Relaxed crystal structures

AgHg2BS4 (Pmn21), relaxed in r2SCAN+rVV10:
{"group": "Pmn2_1", "cell": {"a": 7.741, "b": 6.583, "c": 6.428}, "sites": [["Ag", "2a", 0, 0.1512, 0], ["Hg", "4b", 0.2424, 0.2954, 0.4646], ["B", "2a", 0, 0.8096, 0.4918], ["S", "2a", 0, 0.0799, 0.6091], ["S", "2a", 0, 0.8103, 0.1917], ["S", "4b", 0.2094, 0.6755, 0.5814]]}

AgHg2BS4 (I-4), relaxed in r2SCAN+rVV10:
{"group": "I-4", "cell": {"a": 5.493, "c": 10.887}, "sites": [["B", "2a", 0, 0, 0], ["Hg", "2b", 0, 0, 0.5], ["Hg", "2c", 0, 0.5, 0.25], ["Ag", "2d", 0, 0.5, 0.75], ["S", "8g", 0.204, 0.1966, 0.1056]]}

Ag2HgGeSe3S (Pmn21), relaxed in r2SCAN+rVV10:
{"group": "Pmn2_1", "cell": {"a": 8.12, "b": 7.279, "c": 6.828}, "sites": [["Hg", "2a", 0, 0.1366, 0], ["Ag", "4b", 0.2587, 0.3166, 0.4847], ["Ge", "2a", 0, 0.8265, 0.4901], ["Se", "2a", 0, 0.131, 0.6088], ["S", "2a", 0, 0.821, 0.1625], ["Se", "4b", 0.2345, 0.6635, 0.6046]]}

AgCuHgSiS4 (Pc), no spin, relaxed in r2SCAN+rVV10:
{"group": "Pn", "cell": {"a": 7.671, "b": 6.621, "c": 6.431, "beta": 90.37}, "sites": [["Hg", "2a", 0, 0.1457, 0], ["Ag", "2a", 0.2535, 0.3293, 0.4894], ["Cu", "2a", 0.7578, 0.3194, 0.5003], ["Si", "2a", 0.003, 0.8214, 0.5083], ["S", "2a", 0.9896, 0.1301, 0.6045], ["S", "2a", 0.0215, 0.8008, 0.178], ["S", "2a", 0.2257, 0.6806, 0.6487], ["S", "2a", 0.7793, 0.6516, 0.6041]]}
